Relaxed structures from a DFT study of a Si dangling bond (backed by three Si, a model of the Pb1 centre) near the interface of SiO2 on Si(001) (model 2)

They can include metastable forms and reference structures, such as a clean host or a free molecule. Learned potentials proposed many of the starting structures, and made any amorphous part.

A reaction's end (H7O84Si167, charge +1), relaxed in r2SCAN:
258
Lattice="12.1738 0 0 0 12.1738 0 0.0833 -0.0539 29.9199" pbc="T T T"
Si 9.007 6.997 0.131
Si 7.022 10.747 0.53
Si 4.114 5.246 0.647
O 7.76 7.889 0.656
Si 0.954 0.391 0.813
Si 11.022 8.101 0.845
O 8.778 5.614 0.914
O 3.88 6.796 1.049
H 3.532 1.229 1.114
Si 10.055 2.99 1.085
O 2.048 11.389 1.119
Si 4.919 1.757 1.202
Si 0.049 4.009 1.201
Si 10.908 11.683 1.259
H 11.846 6.875 1.475
Si 7.285 8.842 1.934
O 2.989 9.085 1.883
Si 6.153 0.056 2.205
Si 8.761 4.604 2.209
Si 1.171 2.286 2.313
Si 4.745 3.758 2.35
Si 3.574 7.648 2.403
Si 2.532 10.558 2.442
Si 9.914 1.162 2.501
Si 10.976 9.725 2.509
Si 12.173 5.813 2.656
Si 6.748 4.29 3.508
Si 5.594 8.008 3.522
Si 7.924 0.66 3.642
Si 9.008 9.182 3.617
Si 4.363 11.498 3.609
Si 2.984 3 3.684
Si 1.872 6.681 3.756
Si 0.666 10.228 3.832
Si 11.659 1.807 3.878
Si 10.238 5.456 3.855
Si 6.142 6.126 4.896
Si 3.692 1.159 4.981
Si 7.317 2.492 4.978
Si 4.939 9.722 5.023
Si 8.488 10.992 5.023
Si 2.42 4.813 5.083
Si 9.644 7.37 5.06
Si 0.055 12.103 5.14
Si 10.994 3.645 5.175
Si 1.226 8.437 5.186
Si 4.317 5.478 6.327
Si 1.906 0.562 6.423
Si 5.501 1.835 6.351
Si 9.115 3.034 6.428
Si 7.861 6.703 6.412
Si 11.509 7.888 6.449
Si 3.112 9.098 6.416
Si 6.706 10.36 6.414
Si 10.338 11.533 6.407
Si 0.631 4.269 6.506
Si 6.106 0.017 7.744
Si 4.896 3.654 7.73
Si 9.746 1.191 7.764
Si 1.26 2.392 7.784
Si 8.511 4.873 7.772
Si 12.151 6.089 7.831
Si 3.689 7.272 7.755
Si 7.285 8.531 7.776
Si 10.943 9.73 7.793
Si 2.491 10.923 7.786
Si 7.93 0.584 9.118
Si 11.59 1.774 9.125
Si 3.078 3.036 9.126
Si 6.7 4.248 9.136
Si 1.843 6.715 9.132
Si 5.473 7.916 9.142
Si 9.114 9.118 9.134
Si 0.629 10.333 9.124
Si 4.303 11.575 9.128
Si 10.326 5.459 9.165
Si 3.677 1.202 10.503
Si 7.299 2.388 10.476
Si 10.951 3.596 10.472
Si 2.45 4.872 10.466
Si 6.107 6.098 10.485
Si 9.733 7.315 10.499
Si 1.233 8.535 10.516
Si 4.879 9.758 10.499
Si 8.535 10.945 10.499
Si 12.201 12.132 10.52
Si 9.126 2.958 11.825
Si 0.608 4.247 11.796
Si 4.281 5.481 11.825
Si 1.866 0.564 11.883
Si 5.494 1.791 11.876
Si 7.918 6.729 11.861
Si 11.552 7.937 11.862
Si 3.052 9.187 11.873
Si 6.705 10.367 11.851
Si 10.37 11.501 11.88
Si 1.256 2.439 13.148
Si 8.507 4.823 13.101
Si 12.129 6.068 13.137
Si 3.694 7.335 13.148
Si 9.718 1.132 13.22
Si 4.91 3.656 13.184
Si 7.359 8.599 13.229
Si 10.985 9.718 13.332
Si 6.042 12.125 13.272
Si 2.436 10.943 13.357
Si 1.806 6.737 14.385
Si 11.606 1.791 14.458
Si 3.089 3.035 14.507
Si 6.747 4.266 14.536
Si 10.277 5.425 14.472
Si 5.524 7.957 14.517
Si 7.877 0.515 14.607
Si 9.142 9.163 14.715
Si 0.604 10.343 14.773
Si 4.274 11.499 14.756
Si 2.548 4.979 15.695
Si 10.976 3.597 15.782
Si 6.356 6.199 15.824
Si 7.405 2.442 15.858
Si 9.407 7.109 15.881
Si 12.153 0.139 16.025
Si 3.672 1.278 15.968
Si 1.161 8.345 15.98
Si 4.865 9.567 16.119
Si 8.492 10.982 16.168
O 7.872 6.649 16.441
Si 0.615 4.479 16.953
Si 4.224 6.029 17.038
Si 11.491 7.283 17.141
Si 5.571 1.984 17.203
Si 9.357 2.601 17.192
Si 10.106 0.273 17.258
Si 1.8 0.899 17.348
Si 3.216 8.223 17.293
O 12.13 5.848 17.606
Si 6.75 9.953 17.552
O 5.312 3.327 18.085
H 2.167 11.941 18.237
O 6.04 0.845 18.254
Si 1.457 2.986 18.51
O 11.336 8.079 18.542
O 9.143 3.372 18.65
Si 4.261 4.392 18.705
O 3.01 8.543 18.895
O 2.884 3.595 19.04
Si 6.024 11.606 19.026
O 9.894 10.161 19.18
O 8.832 7.838 19.429
Si 7.278 8.382 19.355
Si 10.486 11.65 19.416
O 6.249 7.113 19.491
Si 10.237 8.641 19.56
O 4.528 11.386 19.621
O 0.459 2.898 19.785
O 12.057 11.665 19.872
O 4.865 4.929 20.105
Si 8.902 3.211 20.248
O 7.063 11.693 20.272
O 7.892 1.98 20.503
Si 2.943 8.341 20.503
Si 5.371 6.362 20.65
H 7.053 9.194 20.574
O 9.647 0.069 20.674
O 2.321 0.03 20.812
O 1.441 7.929 20.936
Si 8.116 0.47 21.035
O 10.308 2.897 20.979
O 8.233 4.503 20.969
O 4.066 7.269 20.994
O 10.965 8.665 20.994
Si 3.655 11.282 20.974
Si 11.893 2.74 21.204
O 3.253 9.745 21.224
Si 0.746 12.095 21.187
Si 12.199 7.907 21.718
O 0.153 1.298 21.786
O 11.732 6.363 21.778
O 6.301 6.002 21.935
O 4.556 11.742 22.227
O 0.155 3.844 22.285
Si 7.325 4.788 22.293
O 0.65 10.966 22.316
H 7.926 0.359 22.484
O 6.569 3.413 22.737
Si 12.015 5.28 22.927
O 0.121 8.607 23.189
O 8.226 5.216 23.579
Si 12.217 10.182 23.57
O 1.134 5.796 23.73
Si 4.58 0.026 23.768
O 4.936 1.595 23.769
O 10.701 10.707 23.808
O 10.803 5.289 23.978
Si 6.104 2.647 24.087
O 3.122 11.914 24.413
Si 9.421 4.776 24.582
O 5.694 11.426 24.636
O 9.548 3.163 24.705
O 7.321 1.851 24.823
O 8.186 10.624 24.76
O 5.535 6.371 24.919
O 6.268 8.895 24.924
O 0.948 10.475 24.892
O 3.207 5.155 25.019
Si 9.703 11.083 25.021
O 5.506 3.756 25.091
O 9.651 0.525 25.215
Si 1.629 5.378 25.19
Si 6.702 10.396 25.332
Si 8.829 1.908 25.419
Si 4.722 5.093 25.484
Si 2.373 10.978 25.487
O 0.934 3.958 25.6
Si 6.003 7.609 25.842
O 3.305 9.715 25.886
O 9.209 5.446 26.048
O 1.282 6.576 26.234
O 10.256 10.194 26.258
O 2.869 2.44 26.614
O 7.354 7.233 26.648
O 0.414 1.562 26.844
Si 1.337 2.917 26.779
O 4.846 7.911 26.932
O 2.137 11.763 26.88
O 8.781 2.224 27.006
O 6.662 10.524 26.971
O 4.721 5.168 27.105
H 3.596 2.707 27.187
Si 8.253 6.023 27.21
Si 3.721 9.002 27.285
O 12.007 8.501 27.464
Si 1.084 7.432 27.59
Si 11.127 9.878 27.563
Si 0.896 0.234 27.673
O 7.301 4.813 27.736
O 2.413 8.302 27.933
O 12.003 11.207 27.864
O 5.428 2.918 28.063
O 1.087 3.743 28.138
Si 5.767 4.51 28.127
O 5.503 0.29 28.253
O 4.408 10.054 28.325
Si 5.825 10.863 28.341
O 9.281 0.136 28.485
Si 8.878 1.71 28.515
O 9.104 6.629 28.462
O 0.884 6.325 28.79
O 10.04 9.768 28.809
Si 5.863 1.674 29.019
O 1.274 0.745 29.171
O 7.458 1.815 29.277
Si 1.304 4.818 29.297
O 9.882 2.624 29.398
O 5.499 5.12 29.594
Si 9.39 11.1 29.592
O 2.878 4.742 29.73
H 12.19 8.374 29.834

A reaction's end (H7O84Si167, charge +1), relaxed in r2SCAN:
258
Lattice="12.1738 0 0 0 12.1738 0 0.0833 -0.0539 29.9199" pbc="T T T"
H 0.566 9.327 0.088
Si 8.946 6.875 0.201
Si 7.012 10.742 0.53
O 7.767 7.893 0.64
Si 4.083 5.256 0.652
Si 0.955 0.42 0.822
O 8.484 5.497 0.896
O 3.849 6.808 1.05
H 3.522 1.231 1.122
Si 10.041 2.984 1.089
Si 4.907 1.758 1.209
Si 12.175 4.067 1.217
O 2.08 11.463 1.179
Si 10.909 11.658 1.223
Si 10.966 7.627 1.326
Si 7.28 8.828 1.925
O 3.008 9.115 1.895
Si 6.146 0.052 2.204
Si 8.682 4.544 2.222
Si 1.136 2.334 2.306
Si 4.72 3.759 2.352
Si 3.55 7.656 2.41
Si 11.047 9.677 2.427
Si 9.923 1.132 2.49
Si 12.104 6.015 2.491
Si 2.544 10.58 2.474
Si 6.711 4.248 3.543
Si 5.588 7.988 3.516
Si 7.928 0.645 3.628
Si 9.041 9.127 3.572
Si 4.376 11.498 3.632
Si 2.963 3.001 3.682
Si 1.823 6.679 3.729
Si 10.219 5.451 3.801
Si 0.663 10.218 3.835
Si 11.65 1.801 3.875
Si 6.133 6.112 4.901
Si 3.685 1.161 4.982
Si 7.305 2.458 4.993
Si 9.643 7.338 5.048
Si 4.947 9.704 5.022
Si 8.519 10.973 4.987
Si 10.981 3.65 5.146
Si 2.402 4.827 5.062
Si 0.055 12.099 5.134
Si 1.227 8.427 5.182
Si 4.299 5.471 6.319
Si 1.904 0.554 6.42
Si 5.491 1.818 6.36
Si 9.11 3.035 6.416
Si 7.857 6.69 6.411
Si 11.506 7.879 6.439
Si 3.113 9.088 6.413
Si 6.729 10.336 6.392
Si 10.342 11.525 6.398
Si 0.619 4.268 6.485
Si 6.114 -0.004 7.731
Si 4.89 3.65 7.724
Si 9.747 1.187 7.75
Si 1.252 2.39 7.768
Si 8.507 4.864 7.77
Si 12.145 6.081 7.823
Si 3.685 7.263 7.753
Si 7.29 8.52 7.773
Si 10.941 9.72 7.785
Si 2.491 10.913 7.78
Si 7.931 0.58 9.107
Si 11.589 1.768 9.115
Si 3.071 3.03 9.115
Si 6.694 4.241 9.132
Si 1.837 6.707 9.126
Si 5.471 7.91 9.137
Si 9.115 9.111 9.131
Si 0.627 10.324 9.117
Si 4.307 11.559 9.119
Si 10.323 5.453 9.16
Si 3.678 1.195 10.489
Si 7.297 2.381 10.469
Si 10.949 3.588 10.465
Si 2.446 4.865 10.459
Si 6.107 6.093 10.48
Si 9.732 7.309 10.497
Si 1.23 8.528 10.511
Si 4.879 9.749 10.496
Si 8.536 10.941 10.492
Si 12.2 12.126 10.512
Si 9.124 2.953 11.818
Si 0.606 4.24 11.79
Si 4.278 5.476 11.818
Si 6.704 10.365 11.846
Si 1.867 0.558 11.873
Si 5.491 1.785 11.868
Si 7.917 6.725 11.857
Si 11.55 7.932 11.859
Si 3.05 9.18 11.869
Si 10.37 11.498 11.874
Si 1.256 2.433 13.141
Si 8.507 4.818 13.095
Si 12.128 6.061 13.132
Si 3.694 7.329 13.143
Si 9.719 1.129 13.215
Si 4.91 3.651 13.177
Si 7.359 8.596 13.224
Si 10.985 9.715 13.327
Si 6.04 12.123 13.267
Si 2.436 10.94 13.351
Si 1.806 6.731 14.379
Si 11.605 1.789 14.454
Si 3.088 3.032 14.502
Si 6.746 4.262 14.53
Si 10.277 5.42 14.468
Si 5.523 7.956 14.512
Si 7.877 0.513 14.602
Si 9.141 9.161 14.71
Si 0.604 10.342 14.768
Si 4.272 11.497 14.752
Si 2.548 4.976 15.692
Si 10.976 3.594 15.781
Si 6.357 6.198 15.817
Si 7.406 2.441 15.855
Si 9.408 7.106 15.875
Si 12.153 0.138 16.022
Si 3.67 1.278 15.965
Si 1.162 8.343 15.971
Si 4.864 9.566 16.117
Si 8.492 10.98 16.163
O 7.873 6.647 16.434
Si 0.616 4.478 16.953
Si 4.226 6.028 17.032
Si 11.492 7.284 17.133
Si 5.571 1.984 17.199
Si 9.356 2.6 17.194
Si 10.105 0.272 17.254
Si 1.798 0.902 17.349
Si 3.214 8.22 17.288
Si 6.75 9.954 17.547
O 12.13 5.85 17.602
O 5.318 3.329 18.079
H 2.168 11.942 18.233
O 6.039 0.847 18.251
Si 1.459 2.992 18.515
O 11.339 8.089 18.529
O 9.142 3.368 18.653
Si 4.268 4.394 18.701
O 3 8.532 18.89
O 2.891 3.596 19.036
Si 6.027 11.607 19.022
O 9.895 10.164 19.182
Si 7.282 8.384 19.349
O 8.836 7.838 19.415
Si 10.487 11.654 19.413
O 6.252 7.116 19.489
Si 10.24 8.643 19.552
O 4.531 11.38 19.616
O 0.47 2.919 19.797
O 12.059 11.677 19.863
O 4.874 4.931 20.101
Si 8.905 3.214 20.254
O 7.066 11.697 20.268
O 7.894 1.985 20.515
Si 2.938 8.334 20.499
Si 5.375 6.365 20.648
H 7.065 9.196 20.568
O 9.649 0.076 20.67
O 2.327 0.035 20.801
O 1.439 7.918 20.94
Si 8.118 0.472 21.036
O 10.314 2.904 20.98
O 8.238 4.508 20.976
O 4.067 7.268 20.99
O 10.966 8.657 20.986
Si 3.653 11.278 20.966
Si 11.899 2.751 21.213
O 3.243 9.742 21.212
Si 0.751 12.102 21.179
Si 12.196 7.904 21.721
O 0.161 1.304 21.783
O 11.726 6.362 21.796
O 6.306 6.009 21.936
O 4.554 11.728 22.223
O 0.153 3.848 22.305
Si 7.332 4.798 22.302
O 0.659 10.967 22.3
H 7.929 0.351 22.484
O 6.575 3.428 22.752
Si 12.017 5.285 22.948
O 0.112 8.617 23.185
O 8.237 5.232 23.583
Si 12.216 10.195 23.559
O 1.135 5.813 23.747
Si 4.585 0.017 23.763
O 4.95 1.583 23.753
O 10.705 10.74 23.786
O 10.81 5.294 24.007
Si 6.099 2.649 24.091
O 3.126 11.925 24.415
Si 9.421 4.787 24.598
O 5.693 11.405 24.626
O 9.54 3.173 24.715
O 7.315 1.859 24.832
O 8.197 10.647 24.761
O 6.322 8.882 24.936
O 0.95 10.482 24.879
O 3.222 5.246 25.039
O 5.614 6.352 24.952
Si 9.718 11.1 25.013
O 5.463 3.743 25.089
O 9.658 0.541 25.223
Si 1.634 5.396 25.208
Si 6.718 10.397 25.333
Si 8.824 1.917 25.428
Si 4.735 5.108 25.497
Si 2.371 10.984 25.482
O 0.986 3.946 25.581
Si 6.053 7.607 25.868
O 3.308 9.72 25.872
O 9.205 5.451 26.068
O 10.291 10.192 26.226
O 1.231 6.554 26.28
O 2.867 2.433 26.72
O 7.385 7.252 26.718
Si 1.338 2.939 26.805
O 0.417 1.584 26.862
O 4.862 7.915 26.919
O 2.123 11.761 26.876
O 8.766 2.234 27.014
O 6.663 10.533 26.97
O 4.723 5.168 27.117
H 3.605 2.776 27.234
Si 8.272 6.018 27.253
Si 3.731 8.999 27.264
O 12.002 8.52 27.522
Si 1.068 7.445 27.62
Si 11.113 9.893 27.568
Si 0.891 0.244 27.676
O 7.3 4.817 27.761
O 2.43 8.285 27.905
O 11.981 11.232 27.866
O 5.425 2.924 28.077
O 1.034 3.822 28.118
Si 5.764 4.515 28.147
O 5.501 0.293 28.258
O 4.404 10.054 28.312
Si 5.82 10.865 28.338
O 9.258 0.142 28.486
Si 8.863 1.715 28.521
O 9.143 6.572 28.523
O 9.995 9.778 28.767
O 0.859 6.388 28.862
Si 5.855 1.675 29.029
O 1.285 0.743 29.175
O 7.448 1.824 29.292
Si 1.265 4.852 29.318
O 9.874 2.626 29.4
O 5.472 5.13 29.606
Si 9.369 11.086 29.571
O 2.844 4.75 29.739
H 1.377 9.258 29.855

A reaction's end (H7O84Si167, charge +1), relaxed in r2SCAN:
258
Lattice="12.1738 0 0 0 12.1738 0 0.0833 -0.0539 29.9199" pbc="T T T"
Si 9.087 6.875 0.125
H 12.17 8.418 0.15
Si 7.014 10.734 0.531
Si 4.111 5.254 0.647
O 8.059 7.975 0.72
Si 0.973 0.412 0.814
O 8.568 5.532 0.854
Si 11.304 7.465 0.865
O 3.898 6.808 1.048
H 3.537 1.224 1.128
Si 10.053 3 1.084
O 2.05 11.397 1.13
Si 4.923 1.757 1.209
Si 0.044 4.026 1.214
Si 10.92 11.699 1.203
H 10.796 8.541 1.907
Si 7.371 8.855 1.946
O 3.007 9.099 1.892
Si 6.161 0.054 2.208
Si 8.723 4.595 2.201
Si 1.169 2.302 2.314
Si 4.744 3.761 2.35
Si 3.587 7.654 2.408
Si 2.555 10.572 2.447
Si 9.922 1.161 2.497
Si 12.142 5.989 2.467
Si 10.942 9.96 2.695
Si 6.741 4.28 3.524
Si 5.63 8.001 3.504
Si 7.929 0.67 3.643
Si 4.378 11.506 3.619
Si 2.983 3.009 3.686
Si 1.853 6.678 3.712
Si 8.986 9.236 3.704
Si 10.275 5.489 3.772
Si 11.659 1.82 3.878
Si 0.722 10.255 3.89
Si 6.148 6.128 4.898
Si 3.696 1.169 4.984
Si 7.316 2.494 4.989
Si 9.664 7.362 5.048
Si 4.96 9.717 5.014
Si 10.979 3.685 5.137
Si 2.415 4.836 5.064
Si 8.474 11.046 5.08
Si 1.241 8.415 5.187
Si 0.061 12.139 5.169
Si 4.312 5.485 6.319
Si 1.92 0.581 6.441
Si 5.501 1.84 6.359
Si 9.125 3.051 6.418
Si 7.874 6.709 6.404
Si 11.515 7.893 6.448
Si 3.127 9.095 6.41
Si 6.692 10.371 6.44
Si 10.346 11.556 6.434
Si 0.624 4.282 6.482
Si 4.897 3.666 7.727
Si 6.097 0.03 7.761
Si 9.752 1.218 7.774
Si 1.258 2.417 7.781
Si 8.516 4.881 7.77
Si 12.155 6.092 7.828
Si 3.697 7.275 7.756
Si 7.293 8.533 7.777
Si 10.949 9.735 7.796
Si 2.498 10.923 7.783
Si 7.933 0.597 9.121
Si 11.597 1.791 9.131
Si 3.078 3.051 9.125
Si 6.703 4.257 9.133
Si 1.847 6.721 9.13
Si 5.48 7.92 9.143
Si 9.119 9.124 9.136
Si 0.635 10.338 9.124
Si 4.298 11.581 9.139
Si 10.331 5.467 9.164
Si 3.672 1.214 10.504
Si 7.3 2.399 10.477
Si 10.955 3.608 10.478
Si 2.453 4.883 10.469
Si 6.111 6.104 10.487
Si 9.737 7.321 10.5
Si 1.237 8.54 10.515
Si 4.883 9.763 10.5
Si 8.538 10.954 10.497
Si 0.032 12.141 10.518
Si 9.128 2.967 11.825
Si 0.612 4.257 11.8
Si 4.285 5.488 11.827
Si 1.866 0.573 11.885
Si 5.493 1.799 11.875
Si 7.922 6.735 11.862
Si 11.555 7.944 11.862
Si 3.055 9.191 11.873
Si 6.709 10.374 11.851
Si 10.374 11.508 11.878
Si 1.256 2.446 13.15
Si 8.509 4.83 13.102
Si 12.131 6.076 13.139
Si 3.697 7.341 13.149
Si 9.721 1.139 13.219
Si 4.912 3.662 13.185
Si 7.362 8.605 13.228
Si 10.988 9.726 13.33
Si 6.043 12.133 13.27
Si 2.439 10.949 13.355
Si 1.809 6.743 14.385
Si 11.606 1.798 14.459
Si 3.091 3.04 14.508
Si 6.749 4.271 14.537
Si 10.279 5.431 14.473
Si 5.528 7.963 14.517
Si 7.879 0.521 14.606
Si 9.145 9.169 14.714
Si 0.606 10.349 14.771
Si 4.276 11.504 14.754
Si 2.549 4.985 15.695
Si 10.976 3.603 15.783
Si 6.359 6.205 15.824
Si 7.407 2.446 15.859
Si 9.409 7.115 15.881
Si 12.155 0.144 16.023
Si 3.674 1.282 15.967
Si 1.163 8.352 15.979
Si 4.867 9.573 16.118
Si 8.494 10.987 16.167
O 7.875 6.656 16.441
Si 0.617 4.484 16.952
Si 4.226 6.035 17.036
Si 11.493 7.289 17.14
Si 5.572 1.986 17.203
Si 9.359 2.604 17.193
Si 10.109 0.277 17.258
Si 1.802 0.903 17.347
Si 3.217 8.229 17.289
O 12.133 5.854 17.605
Si 6.751 9.957 17.55
O 5.312 3.331 18.081
H 2.168 11.946 18.237
O 6.04 0.85 18.258
Si 1.456 2.99 18.506
O 11.338 8.085 18.54
O 9.145 3.372 18.653
Si 4.26 4.396 18.7
O 3.01 8.547 18.891
O 2.883 3.598 19.037
Si 6.027 11.609 19.026
O 9.895 10.166 19.177
O 8.831 7.842 19.423
Si 7.277 8.385 19.354
Si 10.491 11.653 19.415
O 6.249 7.115 19.492
Si 10.236 8.645 19.556
O 4.532 11.385 19.624
O 0.456 2.9 19.78
O 12.062 11.666 19.87
O 4.864 4.931 20.101
Si 8.903 3.211 20.251
O 7.068 11.693 20.271
O 7.897 1.977 20.508
Si 2.939 8.341 20.498
Si 5.367 6.363 20.648
H 7.054 9.196 20.574
O 9.654 0.071 20.674
O 2.327 0.034 20.814
O 1.437 7.929 20.928
Si 8.122 0.467 21.037
O 10.31 2.909 20.985
O 8.222 4.5 20.968
O 4.061 7.269 20.99
O 10.961 8.667 20.991
Si 3.656 11.28 20.974
Si 11.897 2.746 21.202
O 3.247 9.744 21.221
Si 0.75 12.098 21.186
Si 12.196 7.907 21.712
O 0.156 1.302 21.782
O 11.73 6.364 21.771
O 6.291 5.998 21.936
O 4.56 11.728 22.231
O 0.169 3.85 22.279
Si 7.309 4.777 22.29
O 0.654 10.97 22.316
H 7.932 0.352 22.485
O 6.552 3.402 22.731
Si 12.009 5.281 22.921
O 0.12 8.608 23.182
O 8.207 5.199 23.578
Si 12.213 10.183 23.564
O 1.111 5.811 23.744
Si 4.585 0.006 23.773
O 4.929 1.577 23.774
O 10.696 10.709 23.791
O 10.785 5.277 23.957
Si 6.09 2.639 24.085
O 3.132 11.88 24.422
Si 9.41 4.756 24.569
O 5.707 11.413 24.636
O 9.546 3.143 24.689
O 7.31 1.852 24.827
O 8.194 10.594 24.782
O 5.526 6.36 24.925
O 6.261 8.881 24.935
O 0.94 10.469 24.891
O 3.187 5.167 25.021
Si 9.71 11.072 25.018
O 5.479 3.747 25.081
O 9.638 0.513 25.212
Si 1.607 5.37 25.196
Si 6.704 10.379 25.343
Si 8.822 1.898 25.416
Si 4.702 5.086 25.482
Si 2.367 10.955 25.494
O 0.922 3.937 25.577
Si 6 7.593 25.851
O 3.277 9.679 25.905
O 9.2 5.419 26.037
O 10.303 10.188 26.239
O 1.25 6.544 26.268
O 2.873 2.42 26.559
O 7.353 7.213 26.651
O 0.415 1.55 26.846
Si 1.344 2.899 26.752
O 4.846 7.894 26.946
O 2.133 11.748 26.883
O 8.784 2.22 27.002
O 6.65 10.51 26.98
H 3.599 2.662 27.143
O 4.7 5.152 27.103
Si 8.245 5.991 27.2
Si 3.71 8.971 27.301
O 12.004 8.494 27.519
Si 1.064 7.412 27.617
Si 11.121 9.875 27.579
Si 0.897 0.225 27.678
O 7.282 4.787 27.717
O 12.005 11.201 27.894
O 2.413 8.251 27.958
O 5.404 2.9 28.061
O 1.132 3.744 28.104
Si 5.749 4.492 28.121
O 5.486 0.274 28.265
O 4.393 10.034 28.334
Si 5.808 10.847 28.348
O 9.114 6.578 28.447
O 9.275 0.138 28.491
Si 8.871 1.71 28.513
O 0.82 6.304 28.823
O 10.001 9.77 28.777
Si 5.851 1.663 29.021
O 1.294 0.75 29.168
O 7.447 1.813 29.267
Si 1.294 4.783 29.301
O 9.872 2.626 29.398
O 5.488 5.112 29.585
Si 9.364 11.078 29.574
O 2.866 4.763 29.738
